Relaxed structures: C2/c Cu6Sn5(100) on Cmcm ZrSi(001)

1 cell of Cu6Sn5(100) on 4 of ZrSi(001), with [010] along [100]; the film is strained by +4.0% and +1.1% in the plane and −1.8% along its normal. The learned potential PET-MAD placed the film on the substrate, for up to three pairs of terminations. DFT then relaxed up to 6 Å on each side of the interface, with the rest of the substrate held and the rest of the film rigid, and the same atoms of each slab alone.

The interface (36 Cu, 28 Si, 30 Sn and 28 Zr atoms), relaxed in r2SCAN+rVV10:
122
Lattice="-7.5257 0 0 0 -9.9327 0 0 0 40.96" pbc="T T F"
Si -5.647 -9.308 6.707
Si -1.884 -9.308 6.707
Si -3.766 -4.341 6.707
Si -0.003 -4.341 6.707
Zr -5.646 -6.405 6.897
Zr -1.883 -6.405 6.897
Zr -3.765 -1.439 6.897
Zr -0.002 -1.439 6.897
Zr -3.763 -8.49 8.616
Zr -0.001 -8.49 8.616
Zr -5.645 -3.524 8.616
Zr -1.882 -3.524 8.616
Si -3.763 -5.729 8.657
Si -0.001 -5.729 8.657
Si -5.645 -0.762 8.657
Si -1.882 -0.762 8.657
Si -5.646 -9.154 10.517
Si -1.883 -9.154 10.517
Zr -5.644 -6.412 10.521
Zr -1.881 -6.412 10.521
Si -3.765 -4.188 10.517
Si -0.002 -4.188 10.517
Zr -3.763 -1.445 10.521
Zr 0 -1.445 10.521
Zr -3.763 -8.488 12.38
Zr 0 -8.488 12.38
Si -3.763 -5.739 12.38
Si 0 -5.739 12.38
Zr -5.644 -3.522 12.38
Zr -1.881 -3.522 12.38
Si -5.644 -0.772 12.38
Si -1.881 -0.772 12.38
Zr -5.652 -6.407 14.24
Zr -7.518 -1.44 14.24
Si -5.656 -9.158 14.254
Si -1.866 -9.148 14.255
Zr -1.877 -6.388 14.263
Si -7.514 -4.191 14.254
Si -3.778 -4.181 14.255
Zr -3.768 -1.421 14.263
Zr -3.771 -8.499 16.108
Si -3.826 -5.727 16.135
Zr -1.873 -3.533 16.108
Si -1.818 -0.761 16.135
Zr -7.513 -8.496 16.163
Si -7.473 -5.739 16.158
Zr -5.657 -3.53 16.163
Si -5.696 -0.773 16.158
Zr -1.932 -6.414 17.855
Zr -3.712 -1.447 17.856
Si -5.541 -9.181 18.055
Si -1.967 -9.197 18.083
Si -3.677 -4.231 18.084
Si -0.102 -4.215 18.055
Zr -5.603 -6.347 18.159
Zr -0.041 -1.38 18.159
Cu -7.496 -8.417 19.064
Cu -5.674 -3.45 19.064
Sn -3.637 -7.88 20.078
Sn -2.007 -2.913 20.077
Sn -0.406 -6.065 20.191
Cu -3.212 -5.262 20.215
Sn -5.237 -1.098 20.192
Cu -2.427 -0.294 20.213
Cu -6.047 -7.478 21.267
Cu -7.122 -2.513 21.263
Sn -0.137 -9.6 21.433
Sn -5.504 -4.634 21.432
Cu -2.741 -8.995 22.453
Cu -4.039 -6.564 22.484
Cu -2.898 -4.028 22.453
Cu -1.6 -1.598 22.484
Sn -1.442 -6.409 22.796
Sn -4.199 -1.442 22.795
Cu -6.323 -6.029 23.621
Cu -6.842 -1.064 23.623
Sn -5.311 -8.614 23.653
Sn -0.328 -3.647 23.653
Cu -2.784 -7.679 24.587
Cu -2.855 -2.709 24.585
Sn -4.023 -5.164 24.805
Sn -1.615 -0.201 24.807
Sn -0.262 -7.189 25.554
Sn -5.379 -2.226 25.556
Cu -6.616 -9.643 25.774
Cu -6.549 -4.681 25.774
Sn -4.075 -8.716 26.695
Sn -1.566 -3.752 26.695
Cu -2.643 -6.4 26.764
Cu -2.998 -1.43 26.763
Cu -6.581 -8.248 27.836
Sn -5.095 -5.765 27.836
Cu -0.274 -5.765 27.836
Cu -6.585 -3.28 27.834
Cu -5.365 -0.797 27.836
Sn -0.546 -0.796 27.836
Cu -2.642 -5.131 28.907
Cu -2.998 -0.164 28.909
Sn -1.565 -7.778 28.977
Sn -4.074 -2.811 28.975
Cu -6.611 -6.88 29.883
Cu -6.555 -1.911 29.881
Sn -5.342 -9.286 30.137
Sn -0.296 -4.318 30.135
Sn -4.1 -6.347 30.811
Sn -1.538 -1.383 30.811
Cu -2.837 -8.784 31.068
Cu -2.806 -3.818 31.067
Cu -6.417 -5.542 31.967
Cu -6.749 -0.578 31.968
Sn -0.415 -7.695 32.119
Sn -5.224 -2.73 32.118
Cu -1.531 -9.878 33.063
Cu -2.945 -7.217 33.06
Cu -4.107 -4.91 33.065
Cu -2.692 -2.258 33.062
Sn -4.188 -9.764 33.218
Sn -1.45 -4.798 33.214
Cu -6.646 -9.113 33.916
Cu -6.515 -4.153 33.92
Sn -5.482 -6.789 34.283
Sn -0.156 -1.825 34.279

The slab of Cmcm ZrSi(001) alone (28 Si and 28 Zr atoms), relaxed in r2SCAN+rVV10:
56
Lattice="-7.5257 0 0 0 -9.9327 0 0 0 25.6" pbc="T T F"
Si -5.647 -9.308 7.128
Si -1.884 -9.308 7.128
Si -3.766 -4.341 7.128
Si -0.003 -4.341 7.128
Zr -5.646 -6.405 7.317
Zr -1.883 -6.405 7.317
Zr -3.765 -1.439 7.317
Zr -0.002 -1.439 7.317
Zr -3.763 -8.49 9.036
Zr -0.001 -8.49 9.036
Zr -5.645 -3.524 9.036
Zr -1.882 -3.524 9.036
Si -3.763 -5.729 9.077
Si -0.001 -5.729 9.077
Si -5.645 -0.762 9.077
Si -1.882 -0.762 9.077
Si -5.646 -9.154 10.938
Si -1.883 -9.154 10.938
Zr -5.644 -6.412 10.942
Zr -1.881 -6.412 10.942
Si -3.765 -4.188 10.938
Si -0.002 -4.188 10.938
Zr -3.763 -1.445 10.942
Zr 0 -1.445 10.942
Zr -3.763 -8.488 12.8
Zr 0 -8.488 12.8
Si -3.763 -5.739 12.8
Si 0 -5.739 12.8
Zr -5.644 -3.522 12.8
Zr -1.881 -3.522 12.8
Si -5.644 -0.772 12.8
Si -1.881 -0.772 12.8
Si -5.644 -9.152 14.677
Si -1.882 -9.152 14.677
Zr -5.644 -6.397 14.675
Zr -1.882 -6.397 14.675
Si -3.763 -4.186 14.677
Si 0 -4.186 14.677
Zr -3.763 -1.43 14.675
Zr 0 -1.43 14.675
Si -3.763 -5.746 16.546
Si 0 -5.746 16.546
Si -5.644 -0.78 16.546
Si -1.882 -0.78 16.546
Zr -3.763 -8.507 16.587
Zr 0 -8.507 16.587
Zr -5.644 -3.54 16.587
Zr -1.882 -3.54 16.587
Zr -5.644 -6.404 18.295
Zr -1.882 -6.404 18.295
Zr -3.763 -1.438 18.295
Zr 0 -1.438 18.295
Si -5.644 -9.293 18.5
Si -1.882 -9.294 18.5
Si -3.763 -4.327 18.5
Si 0 -4.327 18.5

The strained slab of C2/c Cu6Sn5(100) alone (36 Cu and 30 Sn atoms), relaxed in r2SCAN+rVV10:
66
Lattice="-7.5257 0 0 0 -9.9327 0 0 0 28" pbc="T T F"
Sn -5.262 -1.019 6.575
Cu -6.327 -8.589 6.743
Sn -0.442 -6.432 6.749
Sn -3.787 -8.081 7.344
Sn -1.342 -3.181 7.286
Cu -2.853 -5.513 7.719
Cu -3.955 -3.02 7.758
Cu -2.822 -0.705 7.786
Sn -5.646 -4.923 8.289
Sn -0.316 -9.762 8.496
Cu -6.604 -2.393 8.681
Cu -6.487 -7.426 8.876
Cu -2.805 -9.084 9.717
Cu -4.097 -6.642 9.716
Sn -1.37 -6.625 9.746
Cu -2.748 -4.141 9.739
Cu -1.581 -1.772 9.751
Sn -4.327 -1.514 9.885
Cu -6.356 -5.968 10.832
Sn -0.244 -3.714 10.8
Cu -6.833 -1.026 10.813
Sn -5.311 -8.662 10.889
Cu -2.783 -7.698 11.768
Cu -2.854 -2.728 11.766
Sn -4.022 -5.182 11.986
Sn -1.614 -0.22 11.988
Sn -0.261 -7.208 12.735
Sn -5.377 -2.245 12.737
Cu -6.615 -9.662 12.955
Cu -6.548 -4.699 12.955
Sn -4.074 -8.735 13.876
Cu -2.642 -6.419 13.945
Sn -1.565 -3.771 13.876
Cu -2.997 -1.449 13.944
Cu -6.58 -8.267 15.017
Sn -5.094 -5.784 15.017
Cu -0.273 -5.784 15.017
Cu -6.584 -3.299 15.015
Cu -5.364 -0.816 15.017
Sn -0.545 -0.814 15.017
Cu -2.641 -5.149 16.087
Cu -2.997 -0.182 16.09
Sn -1.563 -7.797 16.158
Sn -4.073 -2.83 16.155
Cu -6.61 -6.899 17.064
Cu -6.554 -1.929 17.062
Sn -5.34 -9.304 17.318
Sn -0.295 -4.337 17.316
Sn -4.099 -6.365 17.992
Sn -1.537 -1.402 17.991
Cu -2.835 -8.803 18.249
Cu -2.804 -3.837 18.248
Cu -6.415 -5.561 19.148
Cu -6.747 -0.597 19.149
Sn -0.414 -7.714 19.3
Sn -5.223 -2.749 19.299
Cu -1.53 -9.896 20.244
Cu -2.944 -7.236 20.241
Cu -4.106 -4.928 20.246
Cu -2.691 -2.277 20.243
Sn -4.187 -9.782 20.399
Sn -1.449 -4.816 20.395
Cu -6.645 -9.132 21.097
Cu -6.513 -4.171 21.101
Sn -5.481 -6.808 21.463
Sn -0.155 -1.844 21.46

The interface (36 Cu, 28 Si, 30 Sn and 28 Zr atoms), relaxed in r2SCAN+rVV10:
122
Lattice="-7.5257 0 0 0 -9.9327 0 0 0 40.96" pbc="T T F"
Si -5.647 -9.308 6.783
Si -1.884 -9.308 6.783
Si -3.766 -4.341 6.783
Si -0.003 -4.341 6.783
Zr -5.646 -6.405 6.973
Zr -1.883 -6.405 6.973
Zr -3.765 -1.439 6.973
Zr -0.002 -1.439 6.973
Zr -3.763 -8.49 8.692
Zr -0.001 -8.49 8.692
Si -3.763 -5.729 8.732
Si -0.001 -5.729 8.732
Zr -5.645 -3.524 8.692
Zr -1.882 -3.524 8.692
Si -5.645 -0.762 8.732
Si -1.882 -0.762 8.732
Si -5.646 -9.154 10.593
Si -1.883 -9.154 10.593
Zr -5.644 -6.412 10.597
Zr -1.881 -6.412 10.597
Si -3.765 -4.188 10.593
Si -0.002 -4.188 10.593
Zr -3.763 -1.445 10.597
Zr 0 -1.445 10.597
Zr -3.763 -8.488 12.456
Zr 0 -8.488 12.456
Si -3.763 -5.739 12.456
Si 0 -5.739 12.456
Zr -5.644 -3.522 12.456
Zr -1.881 -3.522 12.456
Si -5.644 -0.772 12.456
Si -1.881 -0.772 12.456
Si -5.636 -9.157 14.337
Si -1.893 -9.161 14.33
Zr -5.644 -6.407 14.315
Zr -1.879 -6.398 14.329
Si -7.514 -4.194 14.33
Si -3.771 -4.191 14.336
Zr -3.762 -1.44 14.315
Zr -0.002 -1.432 14.329
Zr -3.752 -8.503 16.231
Zr -0.016 -8.506 16.201
Si -7.482 -5.728 16.225
Si -3.802 -5.749 16.217
Zr -5.655 -3.537 16.23
Zr -1.865 -3.54 16.201
Si -5.605 -0.783 16.217
Si -1.924 -0.762 16.224
Zr -1.834 -6.455 17.948
Zr -0.047 -1.488 17.948
Si -5.736 -9.146 18.053
Si -3.67 -4.179 18.053
Zr -5.676 -6.343 18.164
Zr -3.73 -1.378 18.161
Si -1.771 -9.216 18.265
Si -0.11 -4.249 18.264
Cu -3.829 -8.378 19.159
Cu -5.578 -3.411 19.156
Sn -3.423 -5.711 20.216
Sn -5.976 -0.751 20.213
Cu -0.698 -5.38 20.36
Cu -1.173 -0.41 20.364
Sn -6.968 -7.807 20.588
Sn -2.437 -2.836 20.591
Cu -1.99 -7.898 20.657
Cu -7.416 -2.934 20.656
Sn -3.428 -9.876 21.774
Cu -4.522 -7.405 21.766
Sn -5.974 -4.91 21.773
Cu -4.884 -2.44 21.773
Cu -0.863 -8.992 22.65
Cu -1.012 -4.026 22.649
Sn -2.092 -6.478 22.961
Sn -7.309 -1.511 22.96
Sn -5.939 -8.504 23.658
Sn -3.461 -3.538 23.659
Cu -4.695 -5.986 23.869
Cu -4.706 -1.018 23.869
Cu -0.76 -7.7 24.844
Sn -7.209 -5.052 24.774
Cu -1.115 -2.73 24.842
Sn -2.193 -0.083 24.775
Cu -4.698 -9.548 25.915
Cu -5.918 -7.065 25.916
Sn -3.213 -7.065 25.915
Cu -4.703 -4.58 25.914
Sn -6.189 -2.095 25.916
Cu -3.483 -2.097 25.915
Cu -0.76 -6.43 26.986
Cu -1.116 -1.463 26.989
Sn -7.208 -9.078 27.057
Sn -2.192 -4.111 27.054
Cu -4.665 -8.152 27.978
Cu -4.736 -3.182 27.975
Sn -5.904 -5.636 28.195
Sn -3.495 -0.674 28.198
Sn -2.142 -7.662 28.944
Sn -7.259 -2.699 28.947
Cu -0.904 -5.154 29.165
Cu -0.971 -0.183 29.164
Sn -5.996 -9.111 30.101
Cu -4.47 -6.864 30.101
Sn -3.402 -4.146 30.099
Cu -4.933 -1.899 30.103
Cu -0.984 -8.709 31.229
Sn -6.899 -6.202 31.243
Cu -2.099 -6.175 31.179
Cu -0.895 -3.745 31.228
Cu -7.302 -1.205 31.178
Sn -2.502 -1.227 31.244
Cu -4.446 -5.525 32.148
Cu -4.955 -0.556 32.151
Sn -3.393 -8.072 32.507
Sn -6.01 -3.107 32.499
Cu -0.819 -7.234 33.221
Cu -1.059 -2.268 33.217
Sn -7.518 -9.785 33.563
Sn -1.895 -4.813 33.561
Cu -5.063 -9.122 34.145
Cu -4.351 -4.16 34.145
Sn -5.871 -6.556 34.225
Sn -3.543 -1.602 34.225

The strained slab of C2/c Cu6Sn5(100) alone (36 Cu and 30 Sn atoms), relaxed in r2SCAN+rVV10:
66
Lattice="-7.5257 0 0 0 -9.9327 0 0 0 28" pbc="T T F"
Sn -3.628 -6.136 6.644
Sn -5.764 -1.169 6.645
Cu -4.628 -8.76 7.007
Cu -4.763 -3.795 7.008
Sn -7.094 -8.077 7.642
Sn -2.298 -3.11 7.642
Cu -1.065 -5.665 7.849
Cu -0.8 -0.698 7.849
Cu -2.229 -7.976 7.857
Cu -7.162 -3.01 7.857
Sn -6.06 -5.181 8.826
Sn -3.332 -0.214 8.826
Cu -4.542 -7.37 8.968
Cu -4.85 -2.403 8.967
Cu -0.906 -9.074 9.833
Cu -0.961 -4.107 9.833
Sn -2.206 -6.571 10.117
Sn -7.186 -1.604 10.117
Sn -5.936 -8.616 10.781
Sn -3.457 -3.649 10.781
Cu -4.735 -6.038 11.039
Cu -4.657 -1.071 11.038
Sn -7.205 -5.135 11.928
Sn -2.189 -0.167 11.928
Cu -0.756 -7.783 11.997
Cu -1.111 -2.813 11.996
Cu -4.694 -9.632 13.069
Cu -5.914 -7.148 13.069
Sn -3.209 -7.148 13.069
Cu -4.699 -4.663 13.067
Sn -6.185 -2.179 13.069
Cu -3.479 -2.18 13.069
Cu -0.756 -6.514 14.14
Cu -1.112 -1.546 14.142
Sn -7.204 -9.161 14.21
Sn -2.188 -4.194 14.208
Cu -4.661 -8.235 15.132
Cu -4.732 -3.265 15.129
Sn -5.9 -5.72 15.349
Sn -3.492 -0.757 15.351
Sn -2.138 -7.745 16.098
Sn -7.255 -2.782 16.1
Cu -0.9 -5.237 16.318
Cu -0.967 -0.267 16.318
Sn -5.992 -9.194 17.254
Cu -4.466 -6.948 17.255
Sn -3.398 -4.229 17.252
Cu -4.929 -1.982 17.256
Cu -2.095 -6.258 18.333
Cu -7.298 -1.288 18.332
Cu -0.98 -8.792 18.383
Sn -6.895 -6.285 18.396
Cu -0.892 -3.828 18.381
Sn -2.498 -1.311 18.398
Cu -4.442 -5.608 19.302
Cu -4.951 -0.639 19.304
Sn -3.39 -8.155 19.66
Sn -6.006 -3.19 19.652
Cu -0.815 -7.317 20.375
Cu -1.055 -2.351 20.37
Sn -7.514 -9.868 20.716
Sn -1.891 -4.896 20.714
Cu -5.059 -9.205 21.299
Cu -4.347 -4.244 21.298
Sn -5.867 -6.639 21.379
Sn -3.539 -1.685 21.378

The interface (36 Cu, 28 Si, 30 Sn and 28 Zr atoms), relaxed in r2SCAN+rVV10:
122
Lattice="-7.5257 0 0 0 -9.9327 0 0 0 40.96" pbc="T T F"
Si -5.647 -9.308 6.627
Si -1.884 -9.308 6.627
Si -3.766 -4.341 6.627
Si -0.003 -4.341 6.627
Zr -5.646 -6.405 6.816
Zr -1.883 -6.405 6.816
Zr -3.765 -1.439 6.816
Zr -0.002 -1.439 6.816
Zr -3.763 -8.49 8.536
Zr -0.001 -8.49 8.536
Zr -5.645 -3.524 8.536
Zr -1.882 -3.524 8.536
Si -3.763 -5.729 8.576
Si -0.001 -5.729 8.576
Si -5.645 -0.762 8.576
Si -1.882 -0.762 8.576
Si -5.646 -9.154 10.437
Si -1.883 -9.154 10.437
Zr -5.644 -6.412 10.441
Zr -1.881 -6.412 10.441
Si -3.765 -4.188 10.437
Si -0.002 -4.188 10.437
Zr -3.763 -1.445 10.441
Zr 0 -1.445 10.441
Zr -3.763 -8.488 12.299
Zr 0 -8.488 12.299
Si -3.763 -5.739 12.299
Si 0 -5.739 12.299
Zr -5.644 -3.522 12.299
Zr -1.881 -3.522 12.299
Si -5.644 -0.772 12.299
Si -1.881 -0.772 12.299
Si -1.898 -9.15 14.179
Si -5.639 -9.147 14.167
Zr -5.641 -6.39 14.175
Zr -1.877 -6.395 14.176
Si -3.746 -4.184 14.179
Si -0.006 -4.181 14.167
Zr -3.767 -1.429 14.176
Zr -0.004 -1.423 14.175
Zr -7.518 -8.459 16.022
Zr -5.651 -3.492 16.022
Zr -3.791 -8.493 16.092
Si -7.498 -5.716 16.051
Si -3.776 -5.735 16.065
Zr -1.853 -3.527 16.092
Si -1.869 -0.769 16.065
Si -5.671 -0.749 16.051
Zr -1.847 -6.366 17.838
Zr -3.797 -1.399 17.839
Si -5.806 -9.188 18.001
Si -1.714 -9.202 17.953
Zr -5.703 -6.379 17.998
Si -7.364 -4.222 18.001
Si -3.93 -4.236 17.954
Zr -7.467 -1.412 17.997
Sn -3.737 -8.203 19.42
Sn -1.907 -3.237 19.42
Cu -3.436 -5.562 19.832
Cu -2.206 -0.596 19.832
Cu -6.198 -8.862 20.428
Sn -0.196 -6.636 20.428
Cu -6.971 -3.897 20.428
Sn -5.449 -1.671 20.428
Cu -3.917 -9.633 21.586
Cu -2.679 -7.068 21.64
Cu -1.726 -4.664 21.588
Cu -2.964 -2.103 21.64
Sn -1.071 -9.338 21.719
Sn -4.573 -4.373 21.72
Cu -6.898 -5.26 22.626
Cu -6.271 -0.293 22.625
Sn -5.251 -7.538 22.732
Sn -0.391 -2.571 22.733
Cu -2.754 -8.492 23.66
Cu -2.891 -3.525 23.66
Sn -1.598 -6.008 23.887
Sn -4.044 -1.041 23.887
Sn -0.264 -9.03 24.589
Sn -5.381 -4.06 24.591
Cu -6.618 -6.576 24.809
Cu -6.551 -1.606 24.809
Sn -4.077 -7.503 25.73
Sn -1.568 -2.534 25.73
Cu -2.645 -9.819 25.799
Cu -3 -4.856 25.798
Cu -6.583 -7.971 26.871
Cu -5.367 -5.489 26.871
Sn -0.548 -5.491 26.871
Cu -6.587 -3.006 26.869
Sn -5.097 -0.521 26.871
Cu -0.277 -0.521 26.871
Cu -3 -6.123 27.944
Cu -2.644 -1.156 27.942
Sn -1.567 -8.441 28.012
Sn -4.076 -3.475 28.01
Cu -6.549 -9.367 28.933
Cu -6.62 -4.404 28.931
Sn -5.38 -6.912 29.153
Sn -0.263 -1.95 29.151
Sn -4.06 -9.858 29.877
Sn -1.582 -4.89 29.878
Cu -2.901 -7.386 30.086
Cu -2.744 -2.417 30.087
Sn -0.399 -8.469 31.056
Cu -6.734 -5.716 31.105
Sn -5.243 -3.498 31.051
Cu -6.439 -0.754 31.105
Cu -1.584 -6.359 32.045
Cu -4.062 -1.389 32.046
Cu -2.934 -8.836 32.077
Cu -2.711 -3.868 32.077
Sn -4.333 -6.463 32.405
Sn -1.314 -1.496 32.41
Cu -6.896 -7.139 33.143
Cu -6.274 -2.172 33.144
Sn -5.521 -9.396 33.407
Sn -0.128 -4.434 33.409
Cu -2.604 -5.288 34.056
Cu -3.043 -0.318 34.059
Sn -1.781 -7.862 34.346
Sn -3.874 -2.905 34.34

The strained slab of C2/c Cu6Sn5(100) alone (36 Cu and 30 Sn atoms), relaxed in r2SCAN+rVV10:
66
Lattice="-7.5257 0 0 0 -9.9327 0 0 0 28" pbc="T T F"
Sn -3.53 -8.051 6.488
Sn -2.088 -3.084 6.493
Cu -2.628 -5.618 6.826
Cu -3.01 -0.655 6.827
Sn -0.161 -6.476 7.392
Sn -5.48 -1.508 7.39
Cu -6.307 -8.691 7.81
Cu -6.862 -3.722 7.807
Sn -1.311 -9.426 8.549
Sn -4.329 -4.458 8.546
Cu -4.107 -9.482 8.799
Cu -2.723 -6.977 8.833
Cu -1.533 -4.52 8.803
Cu -2.918 -2.011 8.834
Cu -6.756 -5.208 9.767
Cu -6.409 -0.244 9.767
Sn -5.232 -7.395 9.861
Sn -0.409 -2.431 9.863
Cu -2.733 -8.458 10.783
Cu -2.91 -3.492 10.783
Sn -1.583 -5.962 11.006
Sn -4.059 -0.994 11.005
Sn -0.264 -8.933 11.714
Sn -5.381 -3.964 11.716
Cu -6.618 -6.479 11.934
Cu -6.551 -1.509 11.934
Cu -2.645 -9.723 12.924
Sn -4.077 -7.406 12.855
Cu -3 -4.76 12.923
Sn -1.568 -2.438 12.854
Cu -6.583 -7.874 13.996
Cu -5.367 -5.393 13.995
Sn -0.548 -5.394 13.996
Cu -6.587 -2.91 13.994
Sn -5.097 -0.425 13.996
Cu -0.277 -0.425 13.996
Sn -1.567 -8.345 15.137
Cu -3 -6.026 15.069
Sn -4.076 -3.379 15.134
Cu -2.644 -1.059 15.066
Cu -6.549 -9.27 16.058
Cu -6.62 -4.308 16.056
Sn -5.38 -6.816 16.278
Sn -0.262 -1.853 16.275
Sn -4.06 -9.761 17.001
Sn -1.582 -4.793 17.003
Cu -2.9 -7.29 17.21
Cu -2.744 -2.321 17.211
Sn -0.399 -8.372 18.181
Cu -6.734 -5.62 18.23
Sn -5.243 -3.402 18.176
Cu -6.438 -0.658 18.23
Cu -2.934 -8.74 19.201
Cu -1.584 -6.263 19.17
Cu -2.711 -3.772 19.202
Cu -4.062 -1.292 19.171
Sn -4.333 -6.367 19.53
Sn -1.314 -1.4 19.534
Cu -6.895 -7.043 20.267
Cu -6.274 -2.076 20.269
Sn -5.521 -9.299 20.532
Sn -0.128 -4.338 20.534
Cu -2.604 -5.192 21.181
Cu -3.043 -0.222 21.184
Sn -1.781 -7.766 21.471
Sn -3.874 -2.809 21.465
